Relaxed surfaces of Os2Ni27O30 (P-1)

Miller indices refer to the conventional cell with roughly a = 8.4 Å, b = 6.6 Å, c = 10.7 Å, alpha = 100.7°, beta = 90.0°, gamma = 71.6°. A slab's termination, or an adsorbate's site, needn't be the most stable one. Unless it was free, the lattice is the bulk crystal's, which may come from another functional.

A (010) slab (54 Ni, 60 O and 4 Os atoms, net moment 4 μB), relaxed in r2SCAN+U:
118
Lattice="8.434 0 0 0.0563 10.6836 0 0 0 26.2877" pbc="T T F"
O 4.249 7.206 5.996
Ni 6.308 7.212 6.024
O 8.453 7.057 6.127
Ni 2.215 7.211 6.05
O 8.435 0.447 6.526
Ni 0.053 9.149 6.523
O 2.126 9.108 6.459
Ni 4.267 9.144 6.466
O 6.399 9.106 6.462
Ni 2.045 0.416 6.848
O 4.207 0.432 6.779
Ni 6.383 0.412 6.852
Ni 8.43 2.285 7.182
O 2.107 2.437 7.208
Ni 4.215 2.386 7.22
O 6.319 2.408 7.194
O 8.404 4.386 7.449
Ni 6.251 4.367 7.514
Ni 2.203 4.397 7.561
O 4.221 4.432 7.593
O 6.344 6.393 7.848
O 2.142 6.449 7.913
Ni 4.256 6.545 7.92
Os 8.46 6.413 8.024
O 0.06 8.414 8.439
O 4.274 8.583 8.447
Ni 2.138 8.718 8.469
Ni 6.419 8.724 8.469
O 2.212 0.017 8.832
Ni 4.217 0.013 8.833
O 6.219 0.013 8.842
Ni 2.073 1.999 9.207
Ni 6.344 2.002 9.216
O 8.414 2.275 9.229
O 4.211 2.1 9.259
Os 8.448 4.275 9.521
Ni 4.236 4.113 9.615
O 2.127 4.213 9.621
O 6.331 4.158 9.589
O 4.272 6.169 10.034
Ni 6.307 6.193 10.031
Ni 2.24 6.24 10.077
O 0.196 6.26 10.119
O 2.181 8.227 10.476
O 6.397 8.198 10.451
Ni 4.283 8.272 10.474
Ni 0.071 8.354 10.495
Ni 2.128 10.313 10.826
O 4.298 10.304 10.9
Ni 6.424 10.317 10.852
O 8.48 10.299 10.992
Ni 8.431 1.624 11.218
O 2.102 1.706 11.256
Ni 4.221 1.658 11.273
O 6.335 1.713 11.281
Ni 2.143 3.708 11.629
O 0.022 3.791 11.579
O 4.233 3.748 11.709
Ni 6.332 3.732 11.673
Ni 4.278 5.799 12.114
O 6.377 5.784 12.078
O 2.154 5.741 12.208
Ni 0.032 5.824 12.158
O 0.073 7.826 12.531
O 4.274 7.819 12.506
Ni 6.388 7.874 12.514
Ni 2.179 7.908 12.569
O 2.186 9.917 12.795
Ni 4.241 9.899 12.935
O 6.368 9.911 12.887
Ni 0.104 9.903 12.961
Ni 2.105 1.178 13.292
O 4.213 1.334 13.336
Ni 6.327 1.26 13.313
O 8.428 1.305 13.311
O 1.979 3.271 13.668
Ni 8.37 3.292 13.71
Ni 4.302 3.339 13.756
O 6.337 3.363 13.753
O 0.048 5.319 14.166
O 4.277 5.373 14.198
Ni 6.372 5.419 14.172
Os 2.16 5.257 14.266
O 6.398 7.431 14.528
O 2.194 7.257 14.558
Ni 0.102 7.532 14.58
Ni 4.265 7.53 14.571
O 4.391 9.519 14.945
Ni 6.392 9.519 14.954
O 8.397 9.515 14.955
Ni 0.037 0.814 15.318
Ni 4.191 0.808 15.318
O 6.335 0.949 15.34
O 2.116 1.118 15.348
Os 2.149 3.119 15.762
Ni 6.353 2.987 15.867
O 0.033 3.083 15.874
O 4.264 3.14 15.939
O 6.387 5.1 16.194
Ni 8.405 5.136 16.227
O 2.195 5.146 16.338
Ni 4.356 5.165 16.272
O 0.067 7.096 16.579
O 4.289 7.123 16.593
Ni 6.393 7.146 16.567
Ni 2.178 7.247 16.606
Ni 0.129 9.116 16.939
Ni 4.225 9.12 16.935
O 6.401 9.101 17.008
O 0.049 0.424 17.328
Ni 2.122 0.383 17.264
O 4.21 0.426 17.325
Ni 6.342 0.388 17.321
O 2.173 9.085 17.261
Ni 8.394 2.321 17.737
O 2.155 2.475 17.66
Ni 4.301 2.32 17.763
O 6.359 2.326 17.791

A (010) slab with CO added as an adsorbate (1 C, 54 Ni, 61 O and 4 Os atoms, net moment 4 μB), relaxed in r2SCAN+U with the first 35 atoms held:
120
Lattice="8.434 0 0 0.0563 10.6836 0 0 0 26.2877" pbc="T T F"
O 4.249 7.206 5.996
Ni 6.308 7.212 6.024
O 8.453 7.057 6.127
Ni 2.215 7.211 6.05
O 8.435 0.447 6.526
Ni 0.053 9.149 6.523
O 2.126 9.108 6.459
Ni 4.267 9.144 6.466
O 6.399 9.106 6.462
Ni 2.045 0.416 6.848
O 4.207 0.432 6.779
Ni 6.383 0.412 6.852
Ni 8.43 2.285 7.182
O 2.107 2.437 7.208
Ni 4.215 2.386 7.22
O 6.319 2.408 7.194
O 8.404 4.386 7.449
Ni 6.251 4.367 7.514
Ni 2.203 4.397 7.561
O 4.221 4.432 7.593
O 6.344 6.393 7.848
O 2.142 6.449 7.913
Ni 4.256 6.545 7.92
Os 8.46 6.413 8.024
O 0.06 8.414 8.439
O 4.274 8.583 8.447
Ni 2.138 8.718 8.469
Ni 6.419 8.724 8.469
O 2.212 0.017 8.832
Ni 4.217 0.013 8.833
O 6.219 0.013 8.842
Ni 2.073 1.999 9.207
Ni 6.344 2.002 9.216
O 8.414 2.275 9.229
O 4.211 2.1 9.259
Os 8.451 4.276 9.521
Ni 4.24 4.114 9.61
O 2.127 4.221 9.621
O 6.336 4.162 9.584
O 4.27 6.174 10.037
Ni 6.303 6.194 10.029
Ni 2.242 6.243 10.076
O 0.206 6.258 10.122
O 2.179 8.224 10.48
O 6.396 8.196 10.452
Ni 4.281 8.273 10.479
Ni 0.068 8.355 10.499
Ni 2.128 10.311 10.829
O 4.296 10.298 10.896
Ni 6.424 10.317 10.854
O 8.481 10.299 10.993
Ni 8.435 1.624 11.218
O 2.104 1.706 11.252
Ni 4.226 1.651 11.265
O 6.343 1.715 11.276
Ni 2.152 3.71 11.618
O 0.037 3.797 11.587
Ni 6.34 3.736 11.667
O 4.24 3.756 11.675
Ni 4.275 5.802 12.116
O 6.375 5.788 12.081
Ni 8.462 5.83 12.162
O 2.151 5.733 12.257
O 0.066 7.827 12.536
O 4.262 7.817 12.517
Ni 6.379 7.878 12.521
Ni 2.17 7.908 12.58
O 2.178 9.913 12.797
Ni 4.241 9.903 12.948
O 6.372 9.912 12.886
Ni 0.099 9.907 12.964
Ni 2.117 1.172 13.29
O 0.009 1.326 13.308
O 4.225 1.304 13.306
Ni 6.333 1.263 13.31
O 2.095 3.28 13.659
Ni 4.317 3.314 13.702
Ni 8.382 3.303 13.711
O 6.359 3.379 13.736
O 0.052 5.346 14.186
O 4.229 5.378 14.194
Ni 6.346 5.42 14.178
Os 2.146 5.243 14.305
O 6.372 7.43 14.535
O 2.153 7.231 14.575
Ni 0.067 7.541 14.594
Ni 4.249 7.541 14.596
O 4.376 9.541 14.955
Ni 6.377 9.534 14.965
O 8.384 9.52 14.954
Ni 0.025 0.822 15.318
Ni 4.211 0.875 15.348
O 6.347 0.959 15.329
O 2.105 1.173 15.338
O 4.191 3.072 15.725
O 0.023 3.138 15.837
Os 2.117 3.158 15.755
Ni 6.311 2.986 15.883
O 6.341 5.097 16.189
Ni 4.327 5.109 16.31
Ni 8.354 5.162 16.258
O 2.158 5.163 16.367
O 4.262 7.115 16.602
O 8.467 7.11 16.594
Ni 6.349 7.163 16.584
Ni 2.17 7.274 16.633
Ni 0.116 9.137 16.948
O 6.373 9.119 17.008
Ni 4.214 9.172 16.952
O 0.049 0.426 17.308
Ni 2.13 0.427 17.271
Ni 6.319 0.417 17.334
O 4.199 0.514 17.333
O 2.167 9.116 17.255
O 1.966 2.518 17.59
Ni 8.383 2.336 17.727
O 6.435 2.332 17.766
Ni 4.368 2.435 18.05
C 4.262 3.679 19.311
O 4.245 4.435 20.168

A (010) slab with CO added as an adsorbate (1 C, 54 Ni, 61 O and 4 Os atoms, net moment 4 μB), relaxed in r2SCAN+U with the first 35 atoms held:
120
Lattice="8.434 0 0 0.0563 10.6836 0 0 0 26.2877" pbc="T T F"
O 4.249 7.206 5.996
Ni 6.308 7.212 6.024
O 8.453 7.057 6.127
Ni 2.215 7.211 6.05
O 8.435 0.447 6.526
Ni 0.053 9.149 6.523
O 2.126 9.108 6.459
Ni 4.267 9.144 6.466
O 6.399 9.106 6.462
Ni 2.045 0.416 6.848
O 4.207 0.432 6.779
Ni 6.383 0.412 6.852
Ni 8.43 2.285 7.182
O 2.107 2.437 7.208
Ni 4.215 2.386 7.22
O 6.319 2.408 7.194
O 8.404 4.386 7.449
Ni 6.251 4.367 7.514
Ni 2.203 4.397 7.561
O 4.221 4.432 7.593
O 6.344 6.393 7.848
O 2.142 6.449 7.913
Ni 4.256 6.545 7.92
Os 8.46 6.413 8.024
O 0.06 8.414 8.439
O 4.274 8.583 8.447
Ni 2.138 8.718 8.469
Ni 6.419 8.724 8.469
O 2.212 0.017 8.832
Ni 4.217 0.013 8.833
O 6.219 0.013 8.842
Ni 2.073 1.999 9.207
Ni 6.344 2.002 9.216
O 8.414 2.275 9.229
O 4.211 2.1 9.259
Os 8.45 4.276 9.52
Ni 4.238 4.113 9.614
O 2.127 4.221 9.624
O 6.333 4.159 9.586
O 4.27 6.169 10.041
Ni 6.304 6.192 10.031
Ni 2.243 6.243 10.075
O 0.209 6.261 10.117
O 2.184 8.224 10.481
O 6.397 8.195 10.452
Ni 4.285 8.272 10.478
Ni 0.071 8.354 10.5
Ni 2.129 10.311 10.828
O 4.299 10.302 10.898
Ni 6.428 10.316 10.853
O 8.483 10.296 10.994
Ni 8.433 1.622 11.216
O 2.107 1.706 11.253
Ni 4.224 1.655 11.269
O 6.336 1.716 11.277
Ni 2.145 3.71 11.622
O 0.029 3.788 11.567
Ni 6.337 3.737 11.67
O 4.234 3.752 11.703
Ni 4.28 5.799 12.124
O 6.371 5.786 12.082
Ni 0.033 5.83 12.15
O 2.157 5.728 12.264
O 0.075 7.833 12.538
O 4.271 7.815 12.516
Ni 6.391 7.875 12.52
Ni 2.175 7.906 12.579
O 2.191 9.914 12.798
Ni 4.246 9.899 12.937
O 6.369 9.912 12.885
Ni 0.106 9.904 12.97
Ni 2.106 1.174 13.287
O 4.218 1.333 13.325
Ni 6.337 1.262 13.307
O 8.437 1.309 13.293
O 2.011 3.286 13.661
Ni 4.317 3.33 13.737
Ni 8.366 3.303 13.698
O 6.34 3.378 13.745
O 0.078 5.344 14.111
O 4.24 5.374 14.217
Ni 6.41 5.423 14.197
Os 2.145 5.237 14.314
O 6.396 7.434 14.537
O 2.189 7.224 14.575
Ni 0.087 7.517 14.603
Ni 4.274 7.536 14.585
O 4.392 9.526 14.943
Ni 6.398 9.53 14.96
O 8.402 9.525 14.962
Ni 4.213 0.822 15.316
Ni 0.029 0.851 15.33
O 6.327 0.962 15.328
O 2.138 1.177 15.339
O 0.073 2.973 15.75
Os 2.148 3.165 15.745
Ni 6.377 3.008 15.858
O 4.239 3.149 15.889
O 6.394 5.106 16.193
Ni 4.384 5.187 16.294
O 2.241 5.162 16.364
Ni 8.424 5.131 16.568
O 0.079 7.14 16.603
O 4.298 7.143 16.6
Ni 6.415 7.166 16.584
Ni 2.175 7.286 16.626
Ni 4.235 9.145 16.943
O 6.398 9.124 17.008
Ni 0.131 9.165 16.957
Ni 2.113 0.421 17.259
O 4.203 0.445 17.315
Ni 6.358 0.415 17.324
O 0.047 0.495 17.34
O 2.183 9.125 17.254
O 2.235 2.518 17.608
Ni 4.31 2.341 17.743
O 6.306 2.344 17.76
Ni 8.376 2.477 17.793
C 8.366 4.401 18.371
O 8.286 4.895 19.422

A (010) slab with H2O added as an adsorbate (2 H, 54 Ni, 61 O and 4 Os atoms, net moment 4 μB), relaxed in r2SCAN+U with the first 35 atoms held:
121
Lattice="8.434 0 0 0.0563 10.6836 0 0 0 26.2877" pbc="T T F"
O 4.249 7.206 5.996
Ni 6.308 7.212 6.024
O 8.453 7.057 6.127
Ni 2.215 7.211 6.05
O 8.435 0.447 6.526
Ni 0.053 9.149 6.523
O 2.126 9.108 6.459
Ni 4.267 9.144 6.466
O 6.399 9.106 6.462
Ni 2.045 0.416 6.848
O 4.207 0.432 6.779
Ni 6.383 0.412 6.852
Ni 8.43 2.285 7.182
O 2.107 2.437 7.208
Ni 4.215 2.386 7.22
O 6.319 2.408 7.194
O 8.404 4.386 7.449
Ni 6.251 4.367 7.514
Ni 2.203 4.397 7.561
O 4.221 4.432 7.593
O 6.344 6.393 7.848
O 2.142 6.449 7.913
Ni 4.256 6.545 7.92
Os 8.46 6.413 8.024
O 0.06 8.414 8.439
O 4.274 8.583 8.447
Ni 2.138 8.718 8.469
Ni 6.419 8.724 8.469
O 2.212 0.017 8.832
Ni 4.217 0.013 8.833
O 6.219 0.013 8.842
Ni 2.073 1.999 9.207
Ni 6.344 2.002 9.216
O 8.414 2.275 9.229
O 4.211 2.1 9.259
Os 8.449 4.275 9.521
Ni 4.236 4.114 9.615
O 2.127 4.213 9.622
O 6.331 4.158 9.588
O 4.272 6.17 10.035
Ni 6.308 6.193 10.03
Ni 2.238 6.24 10.078
O 0.196 6.261 10.119
O 2.182 8.228 10.477
O 6.398 8.198 10.452
Ni 4.284 8.272 10.474
Ni 0.072 8.352 10.497
Ni 2.128 10.314 10.828
O 4.298 10.305 10.9
Ni 6.426 10.316 10.852
O 8.481 10.296 10.993
Ni 8.431 1.622 11.218
O 2.103 1.705 11.258
Ni 4.22 1.659 11.274
O 6.334 1.712 11.281
Ni 2.141 3.707 11.629
O 0.022 3.789 11.575
Ni 6.334 3.733 11.67
O 4.232 3.75 11.707
Ni 4.282 5.802 12.112
O 6.38 5.784 12.078
O 2.143 5.741 12.208
Ni 0.034 5.822 12.163
O 0.078 7.827 12.536
O 4.279 7.821 12.505
Ni 6.395 7.873 12.514
Ni 2.182 7.911 12.569
O 2.189 9.92 12.799
Ni 4.244 9.9 12.935
O 6.368 9.909 12.888
Ni 0.107 9.899 12.964
Ni 2.103 1.18 13.298
O 4.207 1.337 13.338
Ni 6.326 1.257 13.311
O 8.429 1.296 13.306
O 1.962 3.269 13.668
Ni 8.367 3.29 13.71
O 6.341 3.36 13.746
Ni 4.313 3.349 13.752
O 0.063 5.324 14.179
O 4.301 5.391 14.191
Ni 6.399 5.417 14.176
Os 2.185 5.256 14.26
O 6.413 7.431 14.532
O 2.217 7.253 14.552
Ni 0.115 7.515 14.588
Ni 4.284 7.531 14.571
O 4.394 9.522 14.946
Ni 6.398 9.514 14.952
O 8.403 9.511 14.96
Ni 0.029 0.821 15.324
Ni 4.187 0.813 15.318
O 6.325 0.941 15.34
O 2.112 1.14 15.385
O 0.04 2.998 15.815
Ni 6.354 2.982 15.85
Os 2.167 3.138 15.754
O 4.276 3.146 15.9
O 6.425 5.086 16.198
Ni 8.454 5.074 16.302
O 2.329 5.161 16.311
Ni 4.402 5.174 16.267
O 0.099 7.08 16.589
O 4.316 7.137 16.601
Ni 6.422 7.135 16.564
Ni 2.196 7.25 16.597
Ni 0.131 9.11 16.939
Ni 4.228 9.123 16.932
O 6.409 9.091 17.014
O 0.039 0.426 17.346
Ni 2.112 0.389 17.28
O 4.177 0.427 17.329
Ni 6.313 0.367 17.315
O 2.173 9.091 17.268
Ni 8.276 2.313 17.736
O 2.294 2.605 17.713
Ni 4.315 2.341 17.75
O 6.29 2.301 17.784
H 1.428 3.725 18.24
O 0.49 4.206 18.309
H 0.351 4.618 19.165

A (010) slab with H2O added as an adsorbate (2 H, 54 Ni, 61 O and 4 Os atoms, net moment 4 μB), relaxed in r2SCAN+U with the first 35 atoms held:
121
Lattice="8.434 0 0 0.0563 10.6836 0 0 0 26.2877" pbc="T T F"
O 4.249 7.206 5.996
Ni 6.308 7.212 6.024
O 8.453 7.057 6.127
Ni 2.215 7.211 6.05
O 8.435 0.447 6.526
Ni 0.053 9.149 6.523
O 2.126 9.108 6.459
Ni 4.267 9.144 6.466
O 6.399 9.106 6.462
Ni 2.045 0.416 6.848
O 4.207 0.432 6.779
Ni 6.383 0.412 6.852
Ni 8.43 2.285 7.182
O 2.107 2.437 7.208
Ni 4.215 2.386 7.22
O 6.319 2.408 7.194
O 8.404 4.386 7.449
Ni 6.251 4.367 7.514
Ni 2.203 4.397 7.561
O 4.221 4.432 7.593
O 6.344 6.393 7.848
O 2.142 6.449 7.913
Ni 4.256 6.545 7.92
Os 8.46 6.413 8.024
O 0.06 8.414 8.439
O 4.274 8.583 8.447
Ni 2.138 8.718 8.469
Ni 6.419 8.724 8.469
O 2.212 0.017 8.832
Ni 4.217 0.013 8.833
O 6.219 0.013 8.842
Ni 2.073 1.999 9.207
Ni 6.344 2.002 9.216
O 8.414 2.275 9.229
O 4.211 2.1 9.259
Os 8.448 4.275 9.521
Ni 4.236 4.114 9.614
O 2.127 4.214 9.621
O 6.331 4.159 9.588
O 4.271 6.171 10.035
Ni 6.307 6.195 10.031
Ni 2.236 6.241 10.079
O 0.192 6.261 10.119
O 2.18 8.227 10.477
O 6.396 8.2 10.455
Ni 4.282 8.271 10.474
Ni 0.07 8.352 10.499
Ni 2.127 10.311 10.827
O 4.3 10.303 10.901
Ni 6.426 10.316 10.855
O 8.48 10.295 10.996
Ni 8.431 1.622 11.218
O 2.104 1.705 11.256
Ni 4.222 1.657 11.272
O 6.334 1.711 11.283
Ni 2.14 3.711 11.624
O 0.021 3.788 11.572
O 4.23 3.749 11.703
Ni 6.333 3.733 11.667
Ni 4.277 5.801 12.114
O 6.374 5.785 12.077
O 2.143 5.745 12.211
Ni 0.03 5.824 12.168
O 0.072 7.83 12.541
O 4.276 7.821 12.509
Ni 6.391 7.875 12.518
Ni 2.176 7.907 12.572
O 2.19 9.914 12.796
Ni 4.244 9.897 12.936
O 6.368 9.915 12.9
Ni 0.108 9.899 12.97
Ni 2.103 1.173 13.285
O 4.218 1.333 13.337
Ni 6.331 1.26 13.317
O 8.425 1.296 13.301
O 1.97 3.275 13.659
Ni 4.303 3.344 13.742
Ni 8.364 3.298 13.703
O 6.332 3.353 13.742
O 0.045 5.331 14.174
O 4.285 5.378 14.188
Ni 6.392 5.424 14.171
Os 2.165 5.259 14.267
O 6.403 7.438 14.539
O 2.206 7.255 14.563
Ni 0.105 7.505 14.598
Ni 4.275 7.528 14.573
O 4.403 9.52 14.953
Ni 6.403 9.515 14.96
O 8.402 9.517 14.971
Ni 0.029 0.833 15.327
Ni 4.206 0.81 15.317
O 2.129 1.109 15.339
O 6.328 0.978 15.393
Os 2.155 3.115 15.726
O 0.024 2.956 15.773
Ni 6.354 3.02 15.822
O 4.266 3.128 15.906
O 6.379 5.081 16.17
O 2.265 5.13 16.328
Ni 4.366 5.168 16.259
Ni 8.415 5.053 16.417
O 0.084 7.093 16.601
O 4.309 7.125 16.601
Ni 6.422 7.127 16.57
Ni 2.182 7.234 16.603
Ni 0.139 9.112 16.947
Ni 4.248 9.107 16.937
O 6.424 9.1 17.022
Ni 2.139 0.344 17.232
O 4.274 0.409 17.339
Ni 6.372 0.369 17.338
O 2.189 9.076 17.27
O 0.033 0.462 17.364
O 2.226 2.424 17.638
Ni 4.171 2.312 17.735
Ni 0.195 2.388 17.751
O 6.183 2.442 17.844
O 8.31 4.236 18.271
H 6.532 3.144 18.419
H 0.559 4.582 18.851

A (010) slab with H2O added as an adsorbate (2 H, 54 Ni, 61 O and 4 Os atoms, net moment 4 μB), relaxed in r2SCAN+U with the first 35 atoms held:
121
Lattice="8.434 0 0 0.0563 10.6836 0 0 0 26.2877" pbc="T T F"
O 4.249 7.206 5.996
Ni 6.308 7.212 6.024
O 8.453 7.057 6.127
Ni 2.215 7.211 6.05
O 8.435 0.447 6.526
Ni 0.053 9.149 6.523
O 2.126 9.108 6.459
Ni 4.267 9.144 6.466
O 6.399 9.106 6.462
Ni 2.045 0.416 6.848
O 4.207 0.432 6.779
Ni 6.383 0.412 6.852
Ni 8.43 2.285 7.182
O 2.107 2.437 7.208
Ni 4.215 2.386 7.22
O 6.319 2.408 7.194
O 8.404 4.386 7.449
Ni 6.251 4.367 7.514
Ni 2.203 4.397 7.561
O 4.221 4.432 7.593
O 6.344 6.393 7.848
O 2.142 6.449 7.913
Ni 4.256 6.545 7.92
Os 8.46 6.413 8.024
O 0.06 8.414 8.439
O 4.274 8.583 8.447
Ni 2.138 8.718 8.469
Ni 6.419 8.724 8.469
O 2.212 0.017 8.832
Ni 4.217 0.013 8.833
O 6.219 0.013 8.842
Ni 2.073 1.999 9.207
Ni 6.344 2.002 9.216
O 8.414 2.275 9.229
O 4.211 2.1 9.259
Os 8.45 4.276 9.521
Ni 4.239 4.115 9.612
O 2.127 4.215 9.619
O 6.334 4.158 9.586
O 4.273 6.173 10.032
Ni 6.305 6.194 10.029
Ni 2.243 6.242 10.079
O 0.202 6.26 10.12
O 2.179 8.228 10.477
O 6.397 8.2 10.454
Ni 4.281 8.27 10.477
Ni 0.069 8.354 10.497
Ni 2.127 10.311 10.826
O 4.298 10.3 10.9
Ni 6.422 10.316 10.854
O 8.477 10.299 10.995
Ni 8.432 1.623 11.217
O 2.101 1.706 11.255
Ni 4.224 1.654 11.269
O 6.341 1.711 11.282
Ni 2.152 3.713 11.619
O 0.03 3.792 11.582
O 4.239 3.747 11.688
Ni 6.335 3.734 11.665
Ni 4.28 5.8 12.121
O 6.379 5.786 12.075
O 2.166 5.746 12.212
Ni 0.031 5.828 12.16
O 0.066 7.829 12.535
O 4.27 7.823 12.515
Ni 6.38 7.875 12.518
Ni 2.174 7.906 12.572
O 2.177 9.913 12.795
Ni 4.236 9.895 12.942
O 6.369 9.915 12.899
Ni 0.1 9.903 12.964
Ni 2.11 1.17 13.286
O 4.222 1.314 13.318
Ni 6.328 1.261 13.315
O 8.432 1.314 13.317
O 2.035 3.276 13.657
Ni 4.304 3.331 13.73
Ni 8.385 3.304 13.694
O 6.349 3.354 13.738
O 0.032 5.326 14.164
O 4.268 5.369 14.189
Ni 6.345 5.421 14.172
Os 2.146 5.264 14.271
O 6.38 7.437 14.537
O 2.165 7.261 14.566
Ni 0.078 7.534 14.584
Ni 4.247 7.508 14.587
O 4.377 9.523 14.959
Ni 6.374 9.517 14.959
O 8.377 9.521 14.964
Ni 0.023 0.818 15.319
Ni 4.205 0.835 15.327
O 2.109 1.113 15.339
O 6.348 0.977 15.389
Os 2.118 3.118 15.731
O 4.255 2.972 15.797
Ni 6.348 3.019 15.813
O 8.447 3.098 15.862
O 6.368 5.08 16.172
Ni 8.379 5.155 16.235
O 2.062 5.134 16.335
Ni 4.328 5.068 16.429
O 4.252 7.107 16.603
Ni 6.342 7.129 16.568
O 8.459 7.113 16.591
Ni 2.157 7.237 16.605
Ni 0.089 9.11 16.944
Ni 4.199 9.115 16.937
O 6.363 9.104 17.019
Ni 2.095 0.344 17.233
Ni 6.297 0.376 17.336
O 8.411 0.419 17.341
O 2.147 9.076 17.27
O 4.214 0.459 17.361
O 2.052 2.426 17.643
Ni 0.098 2.328 17.723
Ni 4.074 2.388 17.758
O 6.526 2.448 17.836
O 4.426 4.234 18.278
H 6.172 3.16 18.396
H 3.765 4.592 18.875

A (010) slab (54 Ni, 60 O and 4 Os atoms, net moment 4 μB), relaxed in r2SCAN+U with the first 35 atoms held:
118
Lattice="8.434 0 0 0.0563 10.6836 0 0 0 26.2877" pbc="T T F"
O 4.249 7.206 5.996
Ni 6.308 7.212 6.024
O 8.453 7.057 6.127
Ni 2.215 7.211 6.05
O 8.435 0.447 6.526
Ni 0.053 9.149 6.523
O 2.126 9.108 6.459
Ni 4.267 9.144 6.466
O 6.399 9.106 6.462
Ni 2.045 0.416 6.848
O 4.207 0.432 6.779
Ni 6.383 0.412 6.852
Ni 8.43 2.285 7.182
O 2.107 2.437 7.208
Ni 4.215 2.386 7.22
O 6.319 2.408 7.194
O 8.404 4.386 7.449
Ni 6.251 4.367 7.514
Ni 2.203 4.397 7.561
O 4.221 4.432 7.593
O 6.344 6.393 7.848
O 2.142 6.449 7.913
Ni 4.256 6.545 7.92
Os 8.46 6.413 8.024
O 0.06 8.414 8.439
O 4.274 8.583 8.447
Ni 2.138 8.718 8.469
Ni 6.419 8.724 8.469
O 2.212 0.017 8.832
Ni 4.217 0.013 8.833
O 6.219 0.013 8.842
Ni 2.073 1.999 9.207
Ni 6.344 2.002 9.216
O 8.414 2.275 9.229
O 4.211 2.1 9.259
Os 8.45 4.276 9.519
Ni 4.238 4.114 9.614
O 2.127 4.221 9.622
O 6.333 4.159 9.586
O 4.271 6.17 10.041
Ni 6.303 6.193 10.031
Ni 2.245 6.245 10.075
O 0.212 6.263 10.113
O 2.184 8.226 10.482
O 6.397 8.196 10.454
Ni 4.285 8.272 10.481
Ni 0.071 8.356 10.502
Ni 2.129 10.31 10.83
O 4.299 10.302 10.9
Ni 6.427 10.316 10.855
O 8.483 10.297 10.998
Ni 8.433 1.621 11.217
O 2.107 1.706 11.254
Ni 4.225 1.654 11.27
O 6.336 1.715 11.279
Ni 2.146 3.711 11.619
O 0.029 3.783 11.564
Ni 6.336 3.738 11.668
O 4.234 3.751 11.701
Ni 0.033 5.837 12.135
Ni 4.28 5.801 12.126
O 6.369 5.787 12.079
O 2.161 5.732 12.26
O 0.076 7.836 12.541
O 4.271 7.817 12.522
Ni 6.393 7.875 12.526
Ni 2.175 7.907 12.584
O 2.191 9.915 12.801
Ni 4.247 9.899 12.941
O 6.37 9.911 12.891
Ni 0.106 9.901 12.975
Ni 2.105 1.174 13.289
O 4.218 1.333 13.329
Ni 6.337 1.26 13.311
O 8.437 1.311 13.303
O 2.017 3.287 13.653
Ni 4.314 3.331 13.732
Ni 8.368 3.312 13.68
O 6.339 3.376 13.742
O 0.082 5.348 14.071
O 4.238 5.372 14.219
Ni 6.413 5.424 14.199
Os 2.145 5.239 14.311
O 6.398 7.432 14.545
O 2.187 7.223 14.58
Ni 0.086 7.5 14.618
Ni 4.274 7.537 14.594
O 4.393 9.527 14.949
Ni 6.399 9.525 14.969
O 8.402 9.514 14.967
Ni 0.03 0.84 15.333
Ni 4.21 0.821 15.323
O 6.329 0.962 15.333
O 2.129 1.178 15.343
O 0.07 3.029 15.747
Os 2.155 3.169 15.738
Ni 6.358 3.008 15.849
O 4.235 3.141 15.899
O 6.385 5.093 16.194
Ni 4.385 5.188 16.301
O 2.269 5.155 16.362
Ni 8.404 5.022 16.523
O 0.079 7.1 16.631
O 4.301 7.146 16.607
Ni 6.428 7.15 16.596
Ni 2.165 7.269 16.64
Ni 0.132 9.15 16.962
Ni 4.235 9.146 16.95
O 6.401 9.125 17.016
Ni 2.104 0.424 17.267
Ni 6.377 0.425 17.332
O 0.049 0.491 17.336
O 4.201 0.456 17.326
O 2.184 9.12 17.26
O 2.196 2.537 17.607
Ni 4.315 2.351 17.747
Ni 8.374 2.55 17.712
O 6.329 2.366 17.761
